Relaxed structures from a DFT study of the Σ25 (430)[001] symmetric tilt grain boundary in fcc Cu

They can include metastable forms and reference structures, such as a clean host or a free molecule. Learned potentials proposed many of the starting structures, and made any amorphous part.

One form of the boundary (Cu138), relaxed in r2SCAN:
138
Lattice="7.1513 0 0 1.7878 8.9391 0 0 0 25.0379" pbc="T T T"
Cu 5.371 1.447 0.002
Cu 1.782 1.455 0.014
Cu 1.802 3.938 0.366
Cu 5.351 3.936 0.403
Cu 5.353 6.421 0.947
Cu 1.798 6.406 0.956
Cu 0 0 1.176
Cu 3.576 0 1.176
Cu 3.586 2.518 1.405
Cu 7.141 2.534 1.396
Cu 3.588 5.003 1.949
Cu 7.137 5.001 1.986
Cu 3.568 7.492 2.349
Cu 7.157 7.484 2.337
Cu 1.785 1.088 2.509
Cu 5.366 1.077 2.495
Cu 1.793 3.597 2.818
Cu 5.358 3.603 2.941
Cu 1.79 6.028 3.492
Cu 5.359 6.077 3.465
Cu 1.779 8.564 3.67
Cu 5.371 8.57 3.671
Cu 3.604 2.168 3.861
Cu 7.122 2.174 3.856
Cu 3.61 4.663 4.527
Cu 7.114 4.664 4.54
Cu 3.554 7.13 4.88
Cu 7.169 7.131 4.874
Cu 1.782 0.709 4.964
Cu 5.367 0.744 4.98
Cu 1.787 3.23 5.152
Cu 5.362 3.284 5.506
Cu 5.36 5.774 6.043
Cu 1.789 5.583 6.141
Cu 1.779 8.24 6.188
Cu 5.371 8.28 6.181
Cu 3.557 1.893 6.261
Cu 7.168 1.887 6.259
Cu 1.781 0.551 7.435
Cu 5.368 0.592 7.435
Cu 1.783 3.213 7.435
Cu 3.929 4.287 7.435
Cu 6.787 4.281 7.435
Cu 3.565 6.902 7.435
Cu 7.159 6.894 7.435
Cu 3.557 1.893 8.609
Cu 7.168 1.887 8.612
Cu 1.789 5.583 8.729
Cu 1.779 8.24 8.683
Cu 5.371 8.28 8.689
Cu 5.36 5.774 8.827
Cu 5.362 3.284 9.365
Cu 1.787 3.23 9.719
Cu 1.782 0.709 9.907
Cu 5.367 0.744 9.89
Cu 3.554 7.13 9.99
Cu 7.169 7.131 9.997
Cu 3.61 4.663 10.344
Cu 7.114 4.664 10.331
Cu 3.604 2.168 11.009
Cu 7.122 2.174 11.014
Cu 1.779 8.564 11.201
Cu 5.371 8.57 11.199
Cu 1.79 6.028 11.379
Cu 5.359 6.077 11.406
Cu 5.358 3.603 11.929
Cu 1.793 3.597 12.052
Cu 1.785 1.088 12.361
Cu 5.366 1.077 12.376
Cu 3.568 7.492 12.521
Cu 7.157 7.484 12.533
Cu 3.588 5.003 12.922
Cu 7.137 5.001 12.885
Cu 3.586 2.518 13.466
Cu 7.141 2.534 13.475
Cu 0 0 13.695
Cu 3.576 0 13.695
Cu 1.798 6.406 13.915
Cu 5.353 6.421 13.924
Cu 1.802 3.938 14.505
Cu 5.351 3.936 14.468
Cu 5.371 1.447 14.868
Cu 1.782 1.455 14.856
Cu 3.573 7.862 15.014
Cu 7.154 7.852 15.028
Cu 7.146 5.342 15.337
Cu 3.581 5.336 15.46
Cu 3.58 2.862 15.984
Cu 7.15 2.911 16.011
Cu 3.568 0.369 16.19
Cu 7.16 0.375 16.189
Cu 1.817 6.765 16.375
Cu 5.335 6.772 16.38
Cu 5.329 4.276 17.046
Cu 1.825 4.275 17.059
Cu 1.77 1.808 17.393
Cu 5.385 1.809 17.399
Cu 3.572 8.195 17.499
Cu 7.157 8.23 17.483
Cu 7.152 5.709 17.671
Cu 3.577 5.655 18.024
Cu 3.579 3.165 18.562
Cu 3.568 0.659 18.7
Cu 7.16 0.699 18.707
Cu 7.15 3.356 18.66
Cu 5.382 7.046 18.78
Cu 1.772 7.052 18.778
Cu 1.78 2.045 19.954
Cu 5.374 2.037 19.954
Cu 2.153 4.658 19.954
Cu 5.01 4.653 19.954
Cu 7.156 5.726 19.954
Cu 3.571 8.347 19.954
Cu 7.158 8.388 19.954
Cu 5.382 7.046 21.128
Cu 1.772 7.052 21.13
Cu 3.568 0.659 21.208
Cu 7.16 0.699 21.202
Cu 7.15 3.356 21.248
Cu 3.579 3.165 21.346
Cu 3.577 5.655 21.884
Cu 7.152 5.709 22.238
Cu 3.572 8.195 22.409
Cu 7.157 8.23 22.426
Cu 1.77 1.808 22.515
Cu 5.385 1.809 22.509
Cu 1.825 4.275 22.85
Cu 5.329 4.276 22.863
Cu 1.817 6.765 23.533
Cu 5.335 6.772 23.528
Cu 3.568 0.369 23.718
Cu 7.16 0.375 23.72
Cu 3.58 2.862 23.925
Cu 7.15 2.911 23.897
Cu 3.581 5.336 24.448
Cu 7.146 5.342 24.571
Cu 3.573 7.862 24.895
Cu 7.154 7.852 24.88

One form of the boundary (Cu70), relaxed in r2SCAN:
70
Lattice="3.5757 0 0 1.7878 8.9391 0 0 0 25.3435" pbc="T T T"
Cu 2.682 1.777 0.451
Cu 2.682 4.281 0.682
Cu 2.682 6.809 0.884
Cu 0.894 0.375 1.456
Cu 0.894 2.839 1.872
Cu 4.47 5.356 2.007
Cu 4.47 7.901 2.303
Cu 2.682 1.414 3.018
Cu 2.682 3.91 3.213
Cu 2.682 6.446 3.321
Cu 0.894 0.054 4.021
Cu 0.894 2.484 4.467
Cu 4.47 5.02 4.508
Cu 4.47 7.539 4.623
Cu 2.682 1.013 5.758
Cu 2.682 3.674 5.758
Cu 2.682 6.248 5.758
Cu 4.47 7.539 6.893
Cu 0.894 2.484 7.048
Cu 4.47 5.02 7.007
Cu 0.894 0.054 7.494
Cu 2.682 6.446 8.195
Cu 2.682 3.91 8.302
Cu 2.682 1.414 8.498
Cu 4.47 7.901 9.213
Cu 4.47 5.356 9.508
Cu 0.894 2.839 9.643
Cu 0.894 0.375 10.059
Cu 2.682 6.809 10.631
Cu 2.682 4.281 10.833
Cu 2.682 1.777 11.064
Cu 4.47 8.234 11.639
Cu 4.47 5.73 12.006
Cu 0.894 3.209 12.181
Cu 0.894 0.705 12.548
Cu 2.682 7.162 13.123
Cu 2.682 4.658 13.354
Cu 2.682 2.13 13.556
Cu 4.47 8.564 14.128
Cu 4.47 6.1 14.544
Cu 0.894 3.583 14.679
Cu 0.894 1.038 14.975
Cu 2.682 7.525 15.689
Cu 2.682 5.029 15.885
Cu 2.682 2.493 15.992
Cu 4.47 8.885 16.693
Cu 4.47 6.455 17.139
Cu 0.894 3.92 17.18
Cu 0.894 1.401 17.295
Cu 2.682 2.692 18.429
Cu 2.682 5.265 18.429
Cu 2.682 7.926 18.429
Cu 0.894 1.401 19.564
Cu 0.894 3.92 19.679
Cu 4.47 6.455 19.72
Cu 4.47 8.885 20.166
Cu 2.682 2.493 20.866
Cu 2.682 5.029 20.974
Cu 2.682 7.525 21.169
Cu 0.894 1.038 21.884
Cu 0.894 3.583 22.18
Cu 4.47 6.1 22.315
Cu 4.47 8.564 22.731
Cu 2.682 2.13 23.303
Cu 2.682 4.658 23.505
Cu 2.682 7.162 23.736
Cu 0.894 0.705 24.311
Cu 0.894 3.209 24.678
Cu 4.47 5.73 24.853
Cu 4.47 8.234 25.219

One form of the boundary (Cu140), relaxed in r2SCAN:
140
Lattice="7.1513 0 0 1.7878 8.9391 0 0 0 25.3424" pbc="T T T"
Cu 2.683 0.875 0.533
Cu 6.256 0.874 0.538
Cu 2.681 3.399 0.87
Cu 6.259 3.397 0.873
Cu 2.682 5.915 1.032
Cu 6.257 5.92 1.02
Cu 2.681 8.401 1.429
Cu 6.257 8.4 1.413
Cu 0.893 1.954 1.989
Cu 4.471 1.953 1.99
Cu 4.472 4.47 2.207
Cu 8.042 4.469 2.207
Cu 4.471 6.985 2.425
Cu 8.044 6.986 2.424
Cu 2.682 0.538 2.985
Cu 6.257 0.539 3.001
Cu 2.682 3.024 3.381
Cu 6.258 3.019 3.394
Cu 2.683 5.54 3.543
Cu 6.256 5.542 3.541
Cu 2.681 8.064 3.88
Cu 6.259 8.065 3.876
Cu 0.895 1.592 4.519
Cu 4.469 1.591 4.519
Cu 0.892 4.093 4.73
Cu 4.472 4.091 4.729
Cu 4.472 6.625 4.892
Cu 8.044 6.623 4.883
Cu 2.682 0.193 5.487
Cu 6.257 0.22 5.53
Cu 2.681 2.663 5.933
Cu 6.258 2.64 5.965
Cu 2.682 5.185 6.038
Cu 6.258 5.173 6.041
Cu 2.674 7.722 6.252
Cu 6.266 7.719 6.25
Cu 1.029 1.187 7.176
Cu 4.334 1.187 7.175
Cu 0.904 3.773 7.266
Cu 4.46 3.77 7.267
Cu 4.469 6.329 7.319
Cu 8.046 6.332 7.32
Cu 6.258 0.033 8.125
Cu 6.258 2.473 8.508
Cu 2.682 4.994 8.547
Cu 6.258 4.994 8.538
Cu 2.682 7.493 8.543
Cu 6.258 7.493 8.542
Cu 2.682 2.473 8.577
Cu 2.682 0.033 8.96
Cu 0.884 3.77 9.818
Cu 4.48 3.773 9.819
Cu 4.47 6.332 9.765
Cu 8.045 6.329 9.766
Cu 0.759 1.187 9.91
Cu 4.605 1.187 9.909
Cu 2.69 7.719 10.835
Cu 6.25 7.722 10.833
Cu 2.682 5.173 11.044
Cu 6.258 5.185 11.047
Cu 2.682 2.64 11.12
Cu 6.257 2.663 11.152
Cu 2.682 0.22 11.555
Cu 6.258 0.193 11.598
Cu 4.468 6.623 12.202
Cu 8.047 6.625 12.193
Cu 0.896 4.091 12.356
Cu 4.468 4.093 12.355
Cu 0.893 1.591 12.566
Cu 4.471 1.592 12.566
Cu 2.683 8.065 13.209
Cu 6.257 8.064 13.205
Cu 2.681 5.542 13.544
Cu 6.259 5.54 13.542
Cu 2.682 3.019 13.692
Cu 6.257 3.024 13.704
Cu 2.682 0.539 14.084
Cu 6.258 0.538 14.1
Cu 4.468 6.986 14.661
Cu 8.047 6.985 14.66
Cu 0.897 4.47 14.878
Cu 4.467 4.469 14.879
Cu 0.896 1.953 15.095
Cu 4.468 1.954 15.096
Cu 2.682 8.4 15.672
Cu 6.257 8.401 15.656
Cu 2.681 5.92 16.065
Cu 6.258 5.915 16.053
Cu 2.683 3.397 16.212
Cu 6.256 3.399 16.215
Cu 2.681 0.874 16.547
Cu 6.258 0.875 16.552
Cu 4.471 7.348 17.191
Cu 8.044 7.347 17.19
Cu 4.468 4.848 17.4
Cu 8.047 4.846 17.401
Cu 0.895 2.316 17.554
Cu 4.468 2.314 17.563
Cu 2.682 8.719 18.202
Cu 6.257 8.746 18.159
Cu 2.681 6.299 18.636
Cu 6.258 6.276 18.604
Cu 2.682 3.766 18.712
Cu 6.257 3.754 18.71
Cu 2.673 1.22 18.922
Cu 6.265 1.217 18.923
Cu 4.605 7.753 19.846
Cu 7.91 7.752 19.847
Cu 4.479 5.169 19.938
Cu 8.035 5.167 19.937
Cu 0.893 2.607 19.991
Cu 4.47 2.61 19.99
Cu 2.682 8.906 20.797
Cu 2.681 1.446 21.213
Cu 6.257 1.446 21.214
Cu 2.682 3.945 21.21
Cu 6.257 3.945 21.218
Cu 2.682 6.466 21.179
Cu 6.257 6.466 21.248
Cu 6.257 8.906 21.631
Cu 0.894 2.61 22.437
Cu 4.469 2.607 22.436
Cu 4.459 5.167 22.49
Cu 8.055 5.169 22.489
Cu 4.335 7.752 22.58
Cu 8.18 7.753 22.581
Cu 2.689 1.217 23.504
Cu 6.249 1.22 23.506
Cu 2.681 3.754 23.718
Cu 6.257 3.766 23.715
Cu 2.682 6.276 23.824
Cu 6.257 6.299 23.791
Cu 6.257 8.719 24.226
Cu 2.681 8.746 24.269
Cu 0.892 2.314 24.864
Cu 4.471 2.316 24.873
Cu 4.471 4.846 25.026
Cu 8.043 4.848 25.027
Cu 4.468 7.347 25.237
Cu 8.046 7.348 25.237

One form of the boundary (Cu70), relaxed in r2SCAN:
70
Lattice="3.5757 0 0 1.7878 8.9391 0 0 0 25.3438" pbc="T T T"
Cu 3.576 5.507 0.28
Cu 3.576 8.053 0.575
Cu 1.788 1.631 0.71
Cu 1.788 4.094 1.126
Cu 1.788 6.599 1.698
Cu 3.576 0.188 1.9
Cu 3.576 2.693 2.132
Cu 3.576 5.175 2.707
Cu 3.576 7.679 3.073
Cu 1.788 1.26 3.248
Cu 1.788 3.764 3.615
Cu 1.788 6.246 4.19
Cu 1.788 8.751 4.421
Cu 3.576 2.34 4.623
Cu 3.576 4.845 5.195
Cu 3.576 7.309 5.611
Cu 1.788 0.886 5.746
Cu 1.788 3.432 6.042
Cu 1.788 5.884 6.757
Cu 1.788 8.38 6.952
Cu 3.576 1.977 7.06
Cu 3.576 4.524 7.76
Cu 1.788 0.55 8.247
Cu 3.576 6.954 8.206
Cu 1.788 3.069 8.362
Cu 3.576 1.778 9.497
Cu 1.788 5.483 9.497
Cu 1.788 8.143 9.497
Cu 1.788 3.069 10.632
Cu 1.788 0.55 10.746
Cu 3.576 6.954 10.787
Cu 3.576 4.524 11.233
Cu 3.576 1.977 11.934
Cu 1.788 8.38 12.041
Cu 1.788 5.884 12.237
Cu 1.788 3.432 12.952
Cu 1.788 0.886 13.247
Cu 3.576 7.309 13.382
Cu 3.576 4.845 13.798
Cu 3.576 2.34 14.37
Cu 1.788 8.751 14.572
Cu 1.788 6.246 14.803
Cu 1.788 3.764 15.378
Cu 1.788 1.26 15.745
Cu 3.576 7.679 15.92
Cu 3.576 5.175 16.287
Cu 3.576 2.693 16.862
Cu 3.576 0.188 17.093
Cu 1.788 6.599 17.295
Cu 1.788 4.094 17.867
Cu 1.788 1.631 18.283
Cu 3.576 8.053 18.418
Cu 3.576 5.507 18.714
Cu 3.576 3.055 19.429
Cu 3.576 0.559 19.624
Cu 1.788 6.962 19.731
Cu 1.788 4.415 20.432
Cu 1.788 1.986 20.878
Cu 3.576 8.389 20.919
Cu 3.576 5.87 21.034
Cu 3.576 0.796 22.169
Cu 3.576 3.456 22.169
Cu 1.788 7.161 22.169
Cu 3.576 5.87 23.303
Cu 3.576 8.389 23.418
Cu 1.788 1.986 23.459
Cu 1.788 4.415 23.905
Cu 1.788 6.962 24.606
Cu 3.576 0.559 24.713
Cu 3.576 3.055 24.908

One form of the boundary (Cu66), relaxed in r2SCAN:
66
Lattice="3.5757 0 0 1.7878 8.9391 0 0 0 24.1133" pbc="T T T"
Cu 3.576 6.58 0.342
Cu 1.788 0.175 0.768
Cu 1.788 2.713 1.066
Cu 1.788 5.176 1.413
Cu 1.788 7.659 1.823
Cu 3.576 1.28 2.129
Cu 3.576 3.764 2.54
Cu 3.576 6.226 2.886
Cu 3.576 8.764 3.184
Cu 1.788 2.359 3.61
Cu 1.788 4.803 4.03
Cu 1.788 7.301 4.277
Cu 3.576 0.938 4.548
Cu 3.576 3.39 5.18
Cu 3.576 5.86 5.438
Cu 3.576 8.4 5.587
Cu 1.788 2.023 6.2
Cu 1.788 4.435 6.687
Cu 1.788 6.968 6.76
Cu 3.576 0.571 6.869
Cu 3.576 2.967 8.004
Cu 3.576 5.615 8.004
Cu 3.576 8.203 8.004
Cu 3.576 0.571 9.139
Cu 1.788 6.968 9.249
Cu 1.788 4.435 9.322
Cu 1.788 2.023 9.809
Cu 3.576 8.4 10.422
Cu 3.576 5.86 10.571
Cu 3.576 3.39 10.829
Cu 3.576 0.938 11.461
Cu 1.788 7.301 11.732
Cu 1.788 4.803 11.979
Cu 1.788 2.359 12.398
Cu 3.576 8.764 12.825
Cu 3.576 6.226 13.122
Cu 3.576 3.764 13.469
Cu 3.576 1.28 13.88
Cu 1.788 7.659 14.185
Cu 1.788 5.176 14.596
Cu 1.788 2.713 14.943
Cu 1.788 0.175 15.241
Cu 3.576 6.58 15.667
Cu 3.576 4.136 16.086
Cu 3.576 1.638 16.334
Cu 1.788 8.001 16.604
Cu 1.788 5.549 17.236
Cu 1.788 3.079 17.495
Cu 1.788 0.539 17.644
Cu 3.576 6.917 18.256
Cu 3.576 4.504 18.743
Cu 3.576 1.971 18.817
Cu 1.788 8.368 18.926
Cu 1.788 0.736 20.061
Cu 1.788 3.324 20.061
Cu 1.788 5.972 20.061
Cu 1.788 8.368 21.196
Cu 3.576 1.971 21.305
Cu 3.576 4.504 21.379
Cu 3.576 6.917 21.866
Cu 1.788 0.539 22.478
Cu 1.788 3.079 22.627
Cu 1.788 5.549 22.886
Cu 1.788 8.001 23.518
Cu 3.576 1.638 23.788
Cu 3.576 4.136 24.036

One form of the boundary (Cu136), relaxed in r2SCAN:
136
Lattice="7.1513 0 0 -1.7878 8.9391 0 0 0 24.7189" pbc="T T T"
Cu 1.61 4.41 0.036
Cu 5.543 4.408 0.035
Cu 1.776 6.999 0.149
Cu 5.377 6.997 0.148
Cu 0 0.64 0.198
Cu 3.576 0.641 0.199
Cu 3.576 3.277 0.878
Cu 1.788 1.829 1.417
Cu 5.364 1.829 1.417
Cu 3.576 5.704 1.374
Cu 0.001 8.24 1.421
Cu 3.576 8.24 1.413
Cu 0.001 5.704 1.46
Cu 0 3.277 1.956
Cu 0 0.641 2.636
Cu 3.576 0.64 2.637
Cu 1.801 6.997 2.686
Cu 5.351 6.999 2.686
Cu 1.967 4.408 2.799
Cu 5.186 4.41 2.798
Cu 1.78 2.025 3.727
Cu 5.372 2.03 3.726
Cu 0.001 8.399 3.896
Cu 3.576 8.417 3.901
Cu 0.002 5.845 3.996
Cu 3.575 5.888 4.045
Cu 0.002 3.448 4.525
Cu 3.575 3.427 4.558
Cu 0.002 0.913 5.07
Cu 3.575 0.92 5.059
Cu 1.784 7.303 5.201
Cu 5.368 7.305 5.198
Cu 1.789 4.818 5.515
Cu 5.363 4.818 5.51
Cu 1.787 2.366 6.125
Cu 5.365 2.365 6.122
Cu 0.003 8.757 6.367
Cu 3.574 8.755 6.368
Cu 0 6.222 6.573
Cu 3.576 6.226 6.587
Cu 0.002 3.774 7.09
Cu 3.574 3.775 7.106
Cu 0.002 1.276 7.513
Cu 3.574 1.276 7.512
Cu 1.786 7.663 7.681
Cu 5.365 7.663 7.682
Cu 1.786 5.165 8.103
Cu 5.366 5.164 8.087
Cu 1.788 2.717 8.621
Cu 5.363 2.713 8.606
Cu 1.785 0.182 8.827
Cu 5.366 0.184 8.826
Cu 0.001 6.573 9.068
Cu 3.574 6.574 9.072
Cu -0.002 4.121 9.679
Cu 3.577 4.121 9.684
Cu 0.004 1.636 9.993
Cu 3.571 1.634 9.995
Cu 1.786 8.026 10.124
Cu 5.365 8.019 10.135
Cu 5.364 5.512 10.635
Cu 1.786 5.491 10.669
Cu 5.364 3.051 11.149
Cu 1.786 3.095 11.198
Cu 1.787 0.54 11.297
Cu 5.363 0.522 11.292
Cu 0.008 6.914 11.466
Cu 3.567 6.909 11.468
Cu -0.179 4.531 12.394
Cu 3.754 4.529 12.395
Cu -0.013 1.942 12.508
Cu 3.588 1.94 12.508
Cu 1.788 8.298 12.558
Cu 5.363 8.299 12.557
Cu 1.788 5.662 13.237
Cu 1.787 3.235 13.733
Cu 1.787 0.699 13.773
Cu 5.363 0.699 13.78
Cu 5.363 3.235 13.82
Cu 0 7.11 13.776
Cu 3.575 7.11 13.777
Cu 5.363 5.662 14.316
Cu 0.012 1.94 15.045
Cu 3.562 1.942 15.045
Cu 1.787 8.299 14.996
Cu 5.363 8.298 14.995
Cu 0.178 4.529 15.158
Cu 3.397 4.531 15.159
Cu -0.009 6.909 16.085
Cu 3.584 6.914 16.087
Cu 1.788 0.522 16.261
Cu 5.363 0.54 16.256
Cu 1.788 3.051 16.404
Cu 5.362 3.095 16.355
Cu 1.789 5.512 16.918
Cu 5.362 5.491 16.884
Cu 1.789 8.019 17.418
Cu 5.362 8.026 17.429
Cu -0.005 1.634 17.558
Cu 3.58 1.636 17.56
Cu 0.001 4.121 17.869
Cu 3.574 4.121 17.874
Cu -0.001 6.574 18.481
Cu 3.577 6.573 18.485
Cu 1.79 0.184 18.727
Cu 5.361 0.182 18.726
Cu 1.787 2.713 18.947
Cu 5.363 2.717 18.933
Cu 5.361 5.165 19.45
Cu 1.79 5.164 19.466
Cu 1.79 7.663 19.871
Cu 5.362 7.663 19.872
Cu -0.002 1.276 20.041
Cu 3.577 1.276 20.04
Cu -0.002 3.775 20.447
Cu 3.578 3.774 20.463
Cu 0 6.226 20.966
Cu 3.576 6.222 20.98
Cu -0.002 8.755 21.185
Cu 3.578 8.757 21.186
Cu 1.789 2.365 21.431
Cu 5.362 2.366 21.428
Cu 1.787 4.818 22.043
Cu 5.365 4.818 22.038
Cu 1.793 7.305 22.355
Cu 5.359 7.303 22.352
Cu -0.001 0.92 22.494
Cu 3.577 0.913 22.483
Cu -0.001 3.427 22.995
Cu 3.577 3.448 23.028
Cu 0 5.888 23.508
Cu 3.578 5.845 23.558
Cu 0 8.417 23.652
Cu 3.576 8.399 23.657
Cu 1.797 2.03 23.827
Cu 5.355 2.025 23.826

The cleaved cell (Cu138), relaxed in r2SCAN:
138
Lattice="7.1513 0 0 1.7878 8.9391 0 0 0 38.0379" pbc="T T F"
Cu 1.793 2.846 6.854
Cu 1.793 0.388 7.148
Cu 5.367 0.336 7.16
Cu 3.588 6.812 7.445
Cu 7.147 6.796 7.451
Cu 3.58 4.293 7.775
Cu 7.154 4.29 7.772
Cu 3.609 1.795 8.099
Cu 7.126 1.794 8.1
Cu 1.796 8.219 8.416
Cu 5.363 8.222 8.423
Cu 1.794 5.712 8.729
Cu 5.366 5.707 8.743
Cu 5.367 3.217 9.13
Cu 1.794 3.23 9.202
Cu 1.791 0.724 9.571
Cu 5.368 0.736 9.552
Cu 3.578 7.153 9.862
Cu 7.157 7.151 9.87
Cu 3.592 4.649 10.233
Cu 7.143 4.649 10.223
Cu 3.586 2.155 10.627
Cu 7.149 2.157 10.629
Cu 1.786 8.588 10.95
Cu 5.372 8.588 10.95
Cu 1.794 6.069 11.256
Cu 5.363 6.078 11.266
Cu 1.793 3.579 11.686
Cu 5.364 3.578 11.684
Cu 1.788 1.092 12.064
Cu 5.368 1.09 12.057
Cu 3.576 7.517 12.339
Cu 7.153 7.509 12.35
Cu 3.578 4.999 12.734
Cu 7.152 4.997 12.7
Cu 3.578 2.515 13.155
Cu 7.151 2.526 13.162
Cu 3.58 0.021 13.449
Cu 7.148 0.022 13.448
Cu 1.799 6.432 13.731
Cu 5.352 6.432 13.735
Cu 1.796 3.937 14.214
Cu 5.354 3.935 14.218
Cu 1.781 1.468 14.588
Cu 5.368 1.461 14.59
Cu 3.574 7.891 14.805
Cu 7.152 7.875 14.82
Cu 7.151 5.351 15.13
Cu 3.575 5.348 15.243
Cu 3.575 2.877 15.711
Cu 7.148 2.916 15.74
Cu 3.567 0.394 15.95
Cu 7.156 0.4 15.95
Cu 1.818 6.791 16.167
Cu 5.33 6.793 16.169
Cu 1.815 4.291 16.795
Cu 5.331 4.293 16.802
Cu 1.767 1.83 17.148
Cu 5.379 1.834 17.15
Cu 3.569 8.226 17.28
Cu 7.154 8.258 17.263
Cu 7.151 5.732 17.455
Cu 3.57 5.674 17.793
Cu 3.568 3.193 18.311
Cu 7.148 3.376 18.42
Cu 3.566 0.689 18.465
Cu 7.154 0.735 18.474
Cu 1.77 7.081 18.558
Cu 5.375 7.072 18.558
Cu 1.782 2.075 19.731
Cu 5.361 2.071 19.726
Cu 2.149 4.682 19.733
Cu 4.997 4.674 19.728
Cu 7.149 5.748 19.732
Cu 3.567 8.384 19.73
Cu 7.154 8.418 19.729
Cu 1.771 7.08 20.901
Cu 5.376 7.072 20.901
Cu 3.567 0.69 20.981
Cu 7.154 0.735 20.975
Cu 7.15 3.378 21.028
Cu 3.572 3.191 21.14
Cu 3.572 5.675 21.662
Cu 7.153 5.732 22.009
Cu 3.57 8.225 22.179
Cu 7.154 8.257 22.194
Cu 1.767 1.83 22.31
Cu 5.38 1.834 22.304
Cu 5.331 4.294 22.649
Cu 1.817 4.291 22.654
Cu 1.82 6.79 23.292
Cu 5.331 6.79 23.29
Cu 3.569 0.395 23.494
Cu 7.156 0.399 23.498
Cu 3.576 2.876 23.74
Cu 7.149 2.917 23.712
Cu 3.576 5.346 24.22
Cu 7.151 5.349 24.335
Cu 7.151 7.872 24.639
Cu 3.576 7.888 24.655
Cu 1.781 1.465 24.866
Cu 5.371 1.46 24.861
Cu 1.799 3.937 25.233
Cu 5.354 3.935 25.229
Cu 1.799 6.428 25.725
Cu 5.354 6.426 25.724
Cu 3.582 0.02 25.992
Cu 7.149 0.02 25.996
Cu 3.579 2.517 26.294
Cu 7.152 2.529 26.287
Cu 3.579 4.999 26.74
Cu 7.154 4.998 26.774
Cu 3.58 7.512 27.125
Cu 7.153 7.507 27.117
Cu 1.79 1.087 27.389
Cu 5.369 1.088 27.39
Cu 1.795 3.587 27.76
Cu 5.364 3.587 27.757
Cu 1.794 6.071 28.192
Cu 5.365 6.071 28.192
Cu 1.79 8.592 28.482
Cu 5.369 8.593 28.481
Cu 3.579 2.167 28.799
Cu 7.156 2.171 28.796
Cu 3.581 4.639 29.289
Cu 7.155 4.635 29.301
Cu 3.58 7.145 29.642
Cu 7.155 7.142 29.638
Cu 1.792 0.717 29.928
Cu 5.367 0.717 29.929
Cu 1.795 3.225 30.257
Cu 5.364 3.224 30.254
Cu 1.793 5.731 30.606
Cu 5.366 5.73 30.606
Cu 1.79 8.244 30.907
Cu 5.369 8.243 30.908
Cu 3.578 1.791 31.184
Cu 7.156 1.797 31.179
